Relaxed point defects in TeO3 (Pnma)

Each is one defect in a periodic cell, named by the atoms that it adds and removes. Nearby atoms may have rearranged, and its site needn't be the most stable one. Unless it was free, the lattice is the bulk crystal's, which may come from another functional.

O in place of one Te atom (O49Te15, charge -4), loosely relaxed in r2SCAN:
64
Lattice="0 0 10.0124 -5.2011 -7.2524 5.0062 5.2011 -7.2524 5.0062" pbc="T T T"
Te 0.099 -3.625 2.576
O 0.368 -2.02 3.26
O 1.715 -4.279 3.485
O -1.035 -4.189 4.081
Te -2.755 -7.289 5.039
Te 2.581 -7.206 5.032
Te -2.575 -3.644 5.002
O -2.744 -5.423 5.614
O 2.512 -5.395 5.682
O -4.276 -7.756 5.812
O 0.912 -7.644 5.914
O 0.994 -3.19 5.92
O -1.638 -7.689 6.592
O -1.566 -3.165 6.571
O 3.321 -7.873 6.857
O -0.147 -5.418 6.887
Te 0.01 -10.867 7.51
Te -0.067 -7.243 7.5
Te 0.023 -3.618 7.498
O 4.338 -7.492 7.652
O 0.15 -9.062 8.106
O 0.136 -1.808 8.112
O 1.617 -11.293 8.421
O 1.518 -6.815 8.436
O 1.633 -4.072 8.397
O -3.594 -6.741 8.452
O 3.967 -6.623 8.803
O -0.924 -11.296 9.11
O -0.919 -6.825 9.124
O -0.96 -4.052 9.071
O -2.399 -9.072 9.389
O 2.792 -9.061 9.376
Te -2.669 -7.191 9.891
Te -2.564 -10.841 10.013
Te 2.555 -7.26 9.989
Te -2.559 -3.622 10.048
O 2.507 -5.446 10.591
O -2.659 -5.394 10.698
O 1.11 -10.28 10.936
O -4.249 -7.681 10.925
O 1.042 -3.296 10.906
O 0.984 -7.653 10.955
O -1.646 -7.639 11.525
O -1.618 -10.315 11.57
O 3.599 -7.666 11.554
O -1.524 -3.21 11.584
O -0.084 -12.56 11.779
O -0.09 -5.444 11.953
Te 0.022 -10.928 12.448
Te -0.083 -7.27 12.53
Te -5.189 -7.239 12.493
O 0.131 -9.085 13.084
O -3.571 -6.787 13.338
O 1.653 -11.22 13.479
O 1.56 -6.892 13.467
O 4.167 -6.773 14.028
O -0.955 -11.289 14.111
O -1.083 -6.869 14.102
O -2.381 -9.097 14.363
O 2.788 -9.047 14.483
Te -2.562 -10.87 14.988
O 1.024 -10.404 15.977
O -1.597 -10.449 16.607
O -0.136 -12.664 16.885

O in place of one Te atom (O49Te15, charge +3, atomic moments summing to 0.9 μB), loosely relaxed in r2SCAN:
64
Lattice="0 0 10.0124 -5.2011 -7.2524 5.0062 5.2011 -7.2524 5.0062" pbc="T T T"
O 0.267 -1.786 3.267
O 1.636 -4.093 3.41
O -0.953 -4.004 4.063
O -2.693 -5.468 5.596
O 2.445 -5.464 5.627
O 0.992 -7.713 5.9
O 0.986 -3.201 5.905
O -1.628 -7.725 6.493
O -1.634 -3.199 6.556
O 3.393 -7.602 6.867
O -0.151 -5.443 6.855
Te -0.021 -7.24 7.478
O 4.389 -6.918 7.484
Te -0.013 -3.623 7.481
O -3.958 -8.242 7.604
O 0.117 -9.042 8.094
O 0.1 -1.799 8.087
O -3.695 -7.13 8.278
O 1.631 -11.295 8.396
O 1.538 -6.725 8.438
O 1.604 -4.022 8.421
O 4.187 -6.733 8.857
O -1.074 -6.781 9.022
O -0.999 -11.334 9.065
O -0.983 -4.047 9.081
O 2.765 -9.024 9.322
O -2.407 -9.076 9.414
Te -2.586 -10.887 10.025
Te 2.603 -10.849 9.968
Te 2.518 -7.249 9.974
Te -2.606 -3.635 9.989
Te -2.562 -7.301 10.078
O -2.805 -5.473 10.552
O 2.48 -5.449 10.613
O 0.937 -7.774 10.845
O 0.983 -10.446 10.881
O -4.214 -7.691 10.917
O 1.019 -3.1 10.956
O 3.621 -7.697 11.464
O -1.632 -10.356 11.587
O -1.569 -3.178 11.587
O -0.121 -12.582 11.663
O -1.634 -7.664 11.676
O -0.101 -5.488 11.789
Te 0.058 -7.293 12.435
Te -0.016 -10.869 12.486
Te 5.175 -7.254 12.496
Te 0.032 -3.733 12.467
O 0.152 -9.062 13.133
O 1.684 -6.823 13.296
O 1.593 -11.344 13.422
O -3.649 -6.749 13.507
O -0.823 -6.722 14.031
O -1.011 -11.339 14.059
O 4.241 -6.86 14.159
O -2.576 -9.004 14.38
O 2.793 -9.044 14.456
Te -2.401 -7.182 14.856
Te 2.54 -7.223 14.925
Te -2.601 -10.875 14.999
O 1 -10.45 15.93
O -1.601 -10.427 16.556
O -0.147 -12.701 16.91
Te -0.004 -10.874 17.506

O in place of one Te atom (O49Te15, charge +1, atomic moments summing to 0.9 μB), loosely relaxed in r2SCAN:
64
Lattice="0 0 10.0124 -5.2011 -7.2524 5.0062 5.2011 -7.2524 5.0062" pbc="T T T"
O 0.172 -1.846 3.206
O 1.66 -4.141 3.44
O -0.969 -4.045 4.062
O -2.685 -5.447 5.598
O 2.491 -5.466 5.66
O 0.873 -7.676 5.851
O 1.002 -3.211 5.921
O -1.68 -7.695 6.518
O -1.6 -3.181 6.55
O 3.355 -7.816 6.768
O -0.161 -5.435 6.861
O 4.308 -7.072 7.424
Te -0.05 -7.246 7.475
Te -0.001 -3.629 7.489
O -3.879 -8.282 7.612
O 0.107 -9.052 8.087
O 0.1 -1.813 8.114
O 1.629 -11.302 8.416
O -3.798 -7.159 8.355
O 1.515 -6.776 8.396
O 1.619 -4.031 8.423
O 3.974 -6.544 8.739
O -1.068 -6.799 9.014
O -0.96 -11.335 9.091
O -0.971 -4.059 9.079
O 2.794 -9.025 9.308
O -2.378 -9.111 9.455
Te 2.572 -7.235 9.919
Te -2.571 -10.907 10.03
Te 2.621 -10.831 9.969
Te -2.605 -7.31 10.021
Te -2.588 -3.648 10.008
O -2.812 -5.478 10.542
O 2.505 -5.438 10.587
O 0.97 -7.687 10.819
O 1.062 -10.318 10.902
O 1.046 -3.115 10.944
O -4.214 -7.702 10.978
O 3.59 -7.679 11.49
O -1.619 -10.384 11.595
O -1.612 -7.629 11.616
O -1.563 -3.248 11.58
O 0.05 -12.545 11.661
O -0.062 -5.437 11.83
Te 0.072 -7.25 12.415
Te 0.026 -10.857 12.458
Te 5.141 -7.267 12.512
Te 0.066 -3.655 12.505
O 0.15 -9.031 13.085
O 1.624 -11.297 13.433
O 1.671 -6.837 13.356
O -3.68 -6.762 13.537
O -0.876 -6.725 14
O -0.961 -11.223 14.08
O 4.208 -6.873 14.151
O -2.551 -8.992 14.39
O 2.745 -9.064 14.463
Te -2.427 -7.173 14.872
Te -2.58 -10.871 14.997
Te 2.531 -7.25 15.001
O 1.019 -10.451 15.961
O -1.593 -10.432 16.571
O -0.142 -12.705 16.928
Te 0.002 -10.881 17.52

O in place of one Te atom (O49Te15, charge +5, atomic moments summing to 0.8 μB), loosely relaxed in r2SCAN:
64
Lattice="0 0 10.0124 -5.2011 -7.2524 5.0062 5.2011 -7.2524 5.0062" pbc="T T T"
O 1.64 -4.015 3.376
O -0.875 -3.907 4.064
Te 2.621 -3.705 5.045
O -2.563 -5.426 5.515
O 2.48 -5.538 5.677
O 0.847 -7.726 5.861
O 1.029 -3.249 5.952
O -1.587 -3.185 6.549
O -1.779 -7.701 6.559
O -4.043 -6.056 6.559
O 3.098 -7.914 6.933
O -0.186 -5.479 6.884
O 4.122 -7.234 7.433
Te -0.087 -7.283 7.497
Te -0.002 -3.67 7.512
O -4.195 -8.337 7.869
O 0.085 -9.08 8.111
O 0.11 -1.852 8.136
O 1.635 -11.3 8.44
O -3.949 -7.288 8.438
O 1.429 -6.743 8.507
O 1.61 -4.083 8.457
O 4.016 -6.74 8.712
O -1.212 -6.804 9.008
O -1.006 -11.386 9.081
O -0.985 -4.107 9.106
O 2.788 -8.99 9.305
O -2.401 -9.115 9.5
Te 2.645 -10.769 9.957
Te 2.484 -7.25 10.008
Te -2.597 -3.701 10.009
Te -2.512 -7.367 10.249
O -2.81 -5.527 10.636
O 2.512 -5.463 10.644
O 1.033 -10.446 10.927
O 0.933 -7.83 10.901
O -4.205 -7.751 10.994
O 1.008 -3.115 10.957
O 0.089 -12.674 11.441
O 3.6 -7.726 11.486
O -1.57 -10.543 11.636
O -1.563 -3.243 11.615
O -0.106 -5.593 11.733
O -1.59 -7.803 11.803
Te 0.032 -3.877 12.407
Te 0.105 -7.33 12.505
Te 0.058 -10.796 12.555
Te 5.125 -7.304 12.557
O 0.197 -9.062 13.263
O 1.696 -6.793 13.345
O 1.617 -11.447 13.424
O -3.689 -6.769 13.577
O -0.839 -6.686 14.039
O -0.95 -11.389 14.074
O 4.21 -6.942 14.235
O -2.506 -9.07 14.337
O 2.732 -9.121 14.433
Te -2.398 -7.262 14.843
Te -2.568 -10.906 14.999
Te 2.491 -7.314 14.98
O 1.023 -10.496 15.953
O -1.577 -10.438 16.549
O -0.14 -12.749 16.958
Te 0 -10.914 17.524

O in place of one Te atom (O49Te15, charge -1, atomic moments summing to 2.5 μB), loosely relaxed in r2SCAN:
64
Lattice="0 0 10.0124 -5.2011 -7.2524 5.0062 5.2011 -7.2524 5.0062" pbc="T T T"
Te 0.055 -3.622 2.528
O 0.292 -1.91 3.14
O 1.662 -4.17 3.468
O -1.013 -4.137 4.062
Te -2.633 -7.241 5.013
Te 2.567 -7.225 5.014
Te -2.573 -3.625 4.989
O -2.716 -5.422 5.612
O 2.507 -5.44 5.674
O 0.937 -7.666 5.91
O 0.993 -3.211 5.913
O -4.206 -7.589 5.995
O -1.626 -7.691 6.598
O -1.573 -3.173 6.564
O 3.277 -7.865 6.874
O -0.151 -5.437 6.898
Te 0.012 -10.875 7.508
Te -0.039 -7.249 7.514
Te 0.013 -3.627 7.5
O 4.34 -7.4 7.561
O 0.15 -9.064 8.108
O 0.136 -1.812 8.122
O 1.615 -11.308 8.426
O 1.629 -4.059 8.403
O -3.587 -6.751 8.458
O 1.532 -6.79 8.458
O 4.042 -6.734 8.814
O -0.958 -11.295 9.098
O -0.949 -6.841 9.131
O -0.972 -4.056 9.081
O -2.472 -9.055 9.371
O 2.785 -9.054 9.364
Te -2.575 -10.864 10.014
Te -2.601 -7.255 10.006
Te 2.551 -7.273 10.001
Te -2.58 -3.626 10.017
O 2.542 -5.459 10.586
O -2.755 -5.435 10.605
O 1.093 -10.304 10.924
O -4.216 -7.684 10.945
O 1.033 -3.246 10.907
O 0.98 -7.679 10.952
O 3.617 -7.686 11.546
O -1.611 -10.335 11.556
O -1.628 -7.658 11.599
O -1.567 -3.226 11.578
O -0.098 -12.59 11.759
O -0.099 -5.448 11.924
Te 0.028 -10.912 12.434
Te -5.197 -7.253 12.518
Te -0.018 -7.264 12.53
O 0.135 -9.086 13.103
O 1.642 -11.287 13.448
O -3.587 -6.795 13.413
O 1.607 -6.847 13.436
O -0.977 -11.302 14.06
O -1.006 -6.839 14.104
O 4.203 -6.82 14.12
O -2.465 -9.058 14.41
O 2.775 -9.041 14.471
Te -2.566 -10.88 14.987
O 1.011 -10.44 15.95
O -1.589 -10.452 16.584
O -0.148 -12.692 16.924

O in place of one Te atom (O49Te15, charge -3, atomic moments summing to 0.9 μB), loosely relaxed in r2SCAN:
64
Lattice="0 0 10.0124 -5.2011 -7.2524 5.0062 5.2011 -7.2524 5.0062" pbc="T T T"
Te 0.061 -3.618 2.551
O 0.29 -1.946 3.23
O 1.664 -4.195 3.493
O -1.03 -4.17 4.07
Te -2.747 -7.299 5.046
Te 2.567 -7.201 5.002
Te -2.584 -3.655 5.008
O -2.728 -5.432 5.617
O 2.519 -5.419 5.674
O -4.263 -7.762 5.836
O 0.954 -7.648 5.922
O 0.99 -3.21 5.925
O -1.613 -7.706 6.587
O -1.57 -3.168 6.571
O 3.423 -7.847 6.8
O -0.146 -5.426 6.895
Te 0.008 -10.873 7.518
Te -0.058 -7.247 7.512
Te 0.01 -3.624 7.509
O 4.436 -7.373 7.565
O 0.153 -9.067 8.109
O 0.14 -1.812 8.117
O 1.614 -11.305 8.424
O 1.561 -6.843 8.41
O -3.593 -6.729 8.448
O 1.617 -4.085 8.413
O 4.029 -6.694 8.843
O -0.941 -11.296 9.117
O -0.914 -6.832 9.134
O -0.969 -4.045 9.088
O -2.446 -9.07 9.386
O 2.796 -9.077 9.38
Te -2.675 -7.184 9.895
Te -2.566 -10.835 10.025
Te 2.546 -7.284 9.99
Te -2.573 -3.621 10.051
O 2.509 -5.463 10.581
O -2.664 -5.39 10.708
O 1.095 -10.297 10.94
O -4.26 -7.672 10.921
O 0.97 -7.661 10.949
O 1.041 -3.278 10.924
O -1.66 -7.651 11.519
O -1.622 -10.34 11.589
O 3.587 -7.671 11.564
O -1.545 -3.175 11.59
O -0.039 -12.568 11.762
O -0.096 -5.438 11.938
Te 0.028 -10.922 12.461
Te -0.098 -7.266 12.519
Te -5.193 -7.247 12.496
O 0.139 -9.082 13.085
O 1.552 -6.86 13.45
O -3.583 -6.797 13.358
O 1.658 -11.215 13.474
O -0.961 -11.324 14.097
O -1.085 -6.871 14.1
O 4.164 -6.779 14.054
O -2.374 -9.108 14.368
O 2.79 -9.027 14.497
Te -2.565 -10.88 14.992
O 1.012 -10.407 15.973
O -1.601 -10.466 16.608
O -0.154 -12.673 16.904

Te in place of one O atom (O47Te17, charge +2), loosely relaxed in r2SCAN:
64
Lattice="0 0 10.0124 -5.2011 -7.2524 5.0062 5.2011 -7.2524 5.0062" pbc="T T T"
Te 0.011 -3.66 2.527
O 0.163 -1.915 3.138
O 1.593 -4.209 3.44
O -1.054 -4.118 4.086
Te 2.616 -7.252 5.029
Te 2.589 -3.696 4.978
O -2.751 -5.461 5.533
O 2.402 -5.467 5.68
O -4.19 -7.752 5.796
O 0.971 -7.717 5.912
O 0.923 -3.229 5.884
O 3.614 -7.661 6.6
O -1.648 -7.498 6.629
O -1.693 -3.486 6.666
O -0.237 -5.434 6.971
Te 0.129 -3.506 7.534
Te 0.16 -7.425 7.562
Te -5.171 -7.267 7.554
Te -2.175 -5.47 7.588
O 0.116 -9.165 8.218
O 0.062 -1.809 8.275
O 1.581 -11.364 8.367
O 1.709 -6.856 8.418
O 1.605 -4.146 8.455
O -0.945 -6.784 8.943
O -1.14 -4.137 8.954
O -0.977 -11.417 9.12
O 4.188 -6.828 9.205
O -2.481 -9.187 9.394
O 2.787 -9.05 9.415
Te 2.533 -10.828 9.898
Te -2.737 -7.374 10.106
Te 2.617 -7.243 10.09
Te 2.597 -3.68 10.058
O -2.737 -5.329 10.64
O 2.413 -5.447 10.719
O 1.027 -10.377 10.946
O 0.947 -7.67 10.898
O 0.955 -3.242 10.898
O -4.325 -7.872 11.081
O -1.712 -10.414 11.589
O -1.62 -7.71 11.598
O -1.573 -3.089 11.615
O 3.503 -7.787 11.708
O -0.077 -12.573 11.838
O -0.199 -5.451 11.908
Te -0.105 -10.843 12.486
Te -0.005 -7.254 12.508
Te 5.121 -7.25 12.554
O 0.124 -9.069 13.118
O -3.605 -6.807 13.358
O 1.519 -11.255 13.535
O 1.595 -6.85 13.465
O -1.027 -11.359 14.105
O -1.01 -6.862 14.104
O 4.205 -6.781 14.134
O -2.409 -9.165 14.34
O 2.714 -9.069 14.435
Te -2.649 -7.383 14.885
Te 2.515 -10.803 15.188
O 0.877 -10.357 15.999
O -1.659 -10.397 16.643
O -0.191 -12.726 16.855
Te -0.079 -10.953 17.537

Te in place of one O atom (O47Te17, charge +4), loosely relaxed in r2SCAN:
64
Lattice="0 0 10.0124 -5.2011 -7.2524 5.0062 5.2011 -7.2524 5.0062" pbc="T T T"
O 0.102 -1.92 3.13
O 1.612 -4.148 3.426
O -1.05 -4.106 4.088
Te 2.57 -3.679 4.983
Te 2.674 -7.234 5.079
O -2.749 -5.449 5.499
O 2.448 -5.443 5.712
O -4.173 -7.719 5.869
O 1.02 -7.729 5.947
O 0.913 -3.223 5.872
O -1.672 -7.528 6.644
O 3.644 -7.668 6.653
O -1.701 -3.499 6.651
O -0.29 -5.469 7.028
Te 0.087 -7.426 7.538
Te -2.31 -5.366 7.515
Te 0.128 -3.532 7.534
Te -5.152 -7.306 7.615
O 0.108 -9.163 8.199
O 0.122 -1.803 8.198
O 1.547 -11.391 8.356
O 1.609 -4.154 8.444
O 1.562 -6.812 8.488
O -1.115 -6.842 9.025
O -1.159 -4.147 8.966
O -1.006 -11.359 9.12
O 4.145 -6.794 9.149
O -2.503 -9.082 9.379
O 2.746 -9.03 9.368
Te 2.514 -10.809 9.85
Te 2.587 -3.683 10.049
Te 2.591 -7.239 10.077
Te -2.555 -7.38 10.234
O -2.934 -5.497 10.338
O 2.426 -5.449 10.725
O 1.009 -10.394 10.932
O 0.927 -3.247 10.89
O -4.256 -7.772 10.952
O 0.968 -7.69 10.966
O -1.715 -10.39 11.577
O 3.576 -7.819 11.635
O -1.653 -3.26 11.648
O -1.569 -7.744 11.73
O 0.091 -12.607 11.935
O -0.201 -5.486 11.934
Te -0.116 -10.824 12.485
Te 5.141 -7.237 12.53
Te 0.005 -3.683 12.529
Te 0.083 -7.253 12.603
O 0.141 -9.075 13.169
O -3.576 -6.831 13.338
O 1.569 -11.147 13.474
O 1.675 -6.818 13.502
O -1.032 -11.364 14.079
O 4.252 -6.782 14.139
O -0.972 -6.862 14.164
O -2.439 -9.168 14.331
O 2.796 -9.045 14.471
Te -2.64 -7.394 14.892
Te 2.523 -10.789 15.136
O 0.884 -10.432 15.952
O -1.658 -10.379 16.615
O -0.208 -12.722 16.85
Te -0.098 -10.949 17.52

Te in place of one O atom (O47Te17, charge +6), loosely relaxed in r2SCAN:
64
Lattice="0 0 10.0124 -5.2011 -7.2524 5.0062 5.2011 -7.2524 5.0062" pbc="T T T"
O 0.118 -1.799 3.148
O 1.619 -4.078 3.402
O -1.002 -4.035 4.1
Te 2.578 -3.668 4.984
O -2.731 -5.464 5.509
O 2.434 -5.456 5.668
O 0.934 -7.709 5.865
O 0.939 -3.196 5.883
O -4.128 -7.75 6.067
O 3.399 -7.749 6.591
O -1.667 -7.52 6.661
O -1.703 -3.513 6.652
O -0.279 -5.469 7.053
Te 4.973 -7.344 7.417
Te 0.11 -7.434 7.523
Te -2.278 -5.38 7.542
Te 0.148 -3.523 7.537
O 0.127 -9.16 8.206
O 0.121 -1.793 8.196
O 1.571 -11.387 8.364
O 1.592 -6.799 8.466
O 1.623 -4.146 8.461
O -1.126 -6.835 9.036
O -1.166 -4.149 8.967
O -1.008 -11.364 9.119
O 4.211 -6.788 9.067
O -2.482 -9.041 9.403
O 2.733 -9.028 9.361
Te 2.529 -10.813 9.864
Te 2.592 -7.25 10.067
Te 2.595 -3.675 10.062
Te -2.494 -7.373 10.307
O -2.933 -5.516 10.364
O 2.478 -5.468 10.703
O 0.972 -10.509 10.942
O -4.229 -7.74 10.934
O 0.956 -7.706 10.943
O 0.919 -3.247 10.886
O -1.688 -10.465 11.601
O 3.607 -7.827 11.591
O -1.636 -3.2 11.649
O -1.577 -7.813 11.809
O -0.226 -5.472 11.917
O 0.192 -12.759 12.047
Te -0.094 -10.813 12.534
Te 5.147 -7.231 12.534
Te 0.01 -3.664 12.517
Te 0.072 -7.243 12.579
O 0.168 -9.058 13.187
O -3.601 -6.824 13.405
O 1.688 -6.753 13.384
O 1.57 -11.192 13.484
O -1.013 -11.359 14.102
O -0.96 -6.825 14.151
O 4.246 -6.829 14.168
O -2.483 -9.141 14.366
O 2.749 -9.051 14.404
Te -2.603 -7.365 14.919
Te 2.567 -7.229 14.97
Te 2.536 -10.778 15.138
O 0.904 -10.434 15.96
O -1.643 -10.372 16.615
O -0.199 -12.721 16.86
Te -0.083 -10.948 17.528

Te in place of one O atom (O47Te17, charge +8), loosely relaxed in r2SCAN:
64
Lattice="0 0 10.0124 -5.2011 -7.2524 5.0062 5.2011 -7.2524 5.0062" pbc="T T T"
O 0.119 -1.807 3.159
O 1.669 -4.074 3.379
O -0.998 -4.047 4.131
Te 2.606 -3.68 4.966
O 2.4 -5.483 5.631
O -2.785 -5.417 5.657
O 0.878 -7.764 5.791
O 0.97 -3.145 5.856
O -4.167 -7.796 6.054
O 3.314 -7.793 6.591
O -1.732 -7.346 6.695
O -1.629 -3.474 6.673
O -0.178 -5.443 6.997
Te 4.907 -7.379 7.401
Te 0.166 -7.443 7.46
Te -2.043 -5.291 7.47
Te 0.273 -3.427 7.544
O 0.111 -9.121 8.22
O 0.149 -1.739 8.247
O 1.595 -11.362 8.371
O 1.708 -4.136 8.443
O 1.52 -6.738 8.499
O -1.45 -6.662 8.889
O -1.083 -4.179 8.936
O 4.168 -6.778 9.046
O -0.956 -11.341 9.133
O 2.719 -8.984 9.328
O -2.466 -8.995 9.416
Te 2.544 -10.751 9.86
Te 2.57 -7.231 10.09
Te -2.592 -7.354 10.36
O -2.827 -5.486 10.712
O 2.492 -5.456 10.723
O -4.322 -7.72 10.936
O 0.897 -7.682 10.905
O 0.946 -3.273 10.883
O 1.037 -10.431 10.991
O -1.693 -10.485 11.588
O 3.566 -7.836 11.615
O -1.572 -3.156 11.651
O -1.601 -7.864 11.797
O 0.062 -12.803 11.917
O -0.221 -5.495 11.954
Te -0.111 -10.9 12.481
Te 5.095 -7.195 12.544
Te 0.04 -3.689 12.527
Te 0.039 -7.293 12.582
O 0.184 -9.153 13.192
O 1.678 -11.643 13.448
O -3.637 -6.757 13.408
O 1.663 -6.799 13.367
O -0.948 -11.391 14.115
O -1.011 -6.846 14.165
O 4.223 -6.835 14.186
O -2.457 -9.143 14.367
O 2.719 -9.149 14.355
Te -2.677 -7.38 14.903
Te 2.546 -7.275 14.941
Te -2.562 -10.924 15.087
Te 2.601 -10.854 15.19
O 0.939 -10.447 15.937
O -1.6 -10.307 16.61
O -0.24 -12.702 16.854
Te -0.063 -10.942 17.519

Te in place of one O atom (O47Te17, charge +3, atomic moments summing to 0.9 μB), loosely relaxed in r2SCAN:
64
Lattice="0 0 10.0124 -5.2011 -7.2524 5.0062 5.2011 -7.2524 5.0062" pbc="T T T"
O 0.147 -1.876 3.153
O 1.597 -4.184 3.431
O -1.024 -4.088 4.096
Te 2.601 -3.705 4.976
O -2.734 -5.46 5.539
O 2.41 -5.475 5.674
O -4.17 -7.737 5.904
O 0.945 -7.71 5.901
O 0.947 -3.222 5.886
O 3.547 -7.691 6.584
O -1.646 -7.504 6.639
O -1.686 -3.484 6.665
O -0.233 -5.434 6.992
Te 5.126 -7.304 7.513
Te 0.148 -3.502 7.533
Te 0.147 -7.426 7.563
Te -2.174 -5.434 7.615
O 0.126 -9.166 8.221
O 0.064 -1.807 8.274
O 1.597 -11.364 8.366
O 1.699 -6.847 8.422
O 1.617 -4.142 8.466
O -0.966 -6.788 8.96
O -1.133 -4.125 8.956
O -0.974 -11.436 9.116
O 4.202 -6.81 9.167
O -2.452 -9.194 9.392
O 2.784 -9.047 9.412
Te 2.542 -10.831 9.899
Te -2.75 -7.389 10.075
Te 2.608 -7.248 10.084
Te 2.605 -3.672 10.065
O -2.755 -5.353 10.537
O 2.441 -5.453 10.709
O 1.007 -10.428 10.939
O 0.941 -7.683 10.891
O 0.957 -3.232 10.908
O -4.318 -7.858 11.081
O -1.69 -10.466 11.596
O -1.652 -7.703 11.582
O -1.58 -3.111 11.633
O 3.516 -7.784 11.683
O 0.015 -12.641 11.916
O -0.207 -5.445 11.891
Te -0.087 -10.839 12.508
Te -0.03 -7.25 12.484
Te 0.016 -3.663 12.535
Te 5.122 -7.248 12.559
O 0.1 -9.057 13.113
O -3.629 -6.808 13.411
O 1.579 -6.837 13.431
O 1.542 -11.212 13.515
O -1.012 -11.35 14.113
O -1.017 -6.845 14.086
O 4.196 -6.803 14.146
O -2.439 -9.147 14.361
O 2.712 -9.068 14.427
Te -2.632 -7.363 14.912
Te 2.571 -7.251 15.002
Te 2.521 -10.795 15.187
O 0.887 -10.365 15.998
O -1.65 -10.396 16.644
O -0.174 -12.727 16.859
Te -0.069 -10.954 17.54

Te in place of one O atom (O47Te17, charge +5, atomic moments summing to 0.8 μB), loosely relaxed in r2SCAN:
64
Lattice="0 0 10.0124 -5.2011 -7.2524 5.0062 5.2011 -7.2524 5.0062" pbc="T T T"
O 0.135 -1.801 3.148
O 1.601 -4.118 3.419
O -1.004 -4.037 4.103
Te 2.592 -3.688 4.976
O -2.714 -5.458 5.526
O 2.421 -5.467 5.664
O 0.925 -7.708 5.879
O 0.953 -3.202 5.893
O -4.151 -7.724 6.034
O 3.434 -7.737 6.571
O -1.654 -7.542 6.649
O -1.702 -3.511 6.664
O -0.261 -5.456 7.024
Te 4.994 -7.33 7.433
Te 0.119 -7.442 7.546
Te 0.163 -3.515 7.543
Te -2.228 -5.363 7.559
O 0.138 -9.178 8.213
O 0.089 -1.799 8.233
O 1.59 -11.385 8.364
O 1.651 -6.826 8.439
O 1.633 -4.151 8.472
O -1.018 -6.844 9.02
O -1.15 -4.134 8.958
O -0.992 -11.409 9.114
O 4.227 -6.798 9.093
O -2.45 -9.127 9.392
O 2.757 -9.03 9.38
Te 2.533 -10.812 9.873
Te 2.598 -7.247 10.072
Te 2.607 -3.676 10.073
Te -2.599 -7.367 10.174
O -2.84 -5.423 10.466
O 2.484 -5.464 10.7
O 0.976 -10.497 10.935
O 0.953 -7.703 10.917
O 0.947 -3.231 10.903
O -4.265 -7.781 11.011
O -1.686 -10.482 11.599
O 3.567 -7.799 11.626
O -1.604 -3.157 11.646
O -1.627 -7.743 11.693
O -0.209 -5.451 11.897
O 0.111 -12.734 12.006
Te -0.095 -10.824 12.525
Te 0.01 -7.243 12.522
Te 5.138 -7.237 12.547
Te 0.016 -3.66 12.522
O 0.115 -9.054 13.147
O -3.627 -6.819 13.447
O 1.618 -6.787 13.395
O 1.558 -11.181 13.488
O -1.001 -11.35 14.115
O -0.994 -6.83 14.112
O 4.206 -6.825 14.153
O -2.482 -9.15 14.373
O 2.72 -9.061 14.407
Te -2.606 -7.373 14.931
Te 2.541 -7.24 14.965
Te 2.53 -10.783 15.167
O 0.897 -10.396 15.982
O -1.648 -10.395 16.638
O -0.173 -12.724 16.864
Te -0.074 -10.956 17.534

Te in place of one O atom (O47Te17, charge +7, atomic moments summing to 0.9 μB), loosely relaxed in r2SCAN:
64
Lattice="0 0 10.0124 -5.2011 -7.2524 5.0062 5.2011 -7.2524 5.0062" pbc="T T T"
O 0.13 -1.807 3.157
O 1.637 -4.087 3.396
O -0.999 -4.037 4.112
Te 2.59 -3.674 4.977
O -2.731 -5.451 5.55
O 2.43 -5.465 5.662
O 0.907 -7.72 5.843
O 0.953 -3.181 5.871
O -4.155 -7.771 6.045
O 3.369 -7.76 6.599
O -1.711 -7.452 6.687
O -1.672 -3.496 6.654
O -0.254 -5.454 7.035
Te 4.955 -7.367 7.414
Te 0.124 -7.438 7.506
Te -2.182 -5.333 7.503
Te 0.196 -3.483 7.537
O 0.115 -9.147 8.213
O 0.128 -1.772 8.216
O 1.579 -11.38 8.363
O 1.567 -6.78 8.474
O 1.648 -4.145 8.455
O -1.23 -6.773 8.982
O -1.14 -4.16 8.957
O -0.99 -11.359 9.124
O 4.194 -6.787 9.058
O 2.724 -9.011 9.346
O -2.474 -9.03 9.409
Te 2.532 -10.788 9.856
Te 2.583 -7.242 10.073
Te 2.609 -3.678 10.068
Te -2.535 -7.374 10.331
O -2.935 -5.51 10.425
O 2.477 -5.465 10.712
O 0.988 -10.499 10.949
O -4.266 -7.739 10.938
O 0.929 -7.694 10.927
O 0.927 -3.261 10.888
O -1.688 -10.484 11.601
O 3.589 -7.832 11.598
O -1.613 -3.187 11.658
O -1.583 -7.84 11.804
O -0.243 -5.483 11.934
O 0.214 -12.793 12.048
Te -0.098 -10.849 12.518
Te 5.123 -7.217 12.538
Te 0.024 -3.677 12.524
Te 0.06 -7.259 12.583
O 0.179 -9.097 13.194
O -3.614 -6.801 13.4
O 1.679 -6.772 13.38
O 1.622 -11.25 13.452
O -0.989 -11.375 14.109
O -0.978 -6.847 14.161
O 4.235 -6.827 14.176
O -2.469 -9.146 14.365
O 2.746 -9.075 14.398
Te -2.638 -7.377 14.909
Te 2.559 -7.241 14.966
Te 2.563 -10.796 15.162
O 0.919 -10.433 15.955
O -1.63 -10.349 16.612
O -0.216 -12.715 16.855
Te -0.079 -10.947 17.523
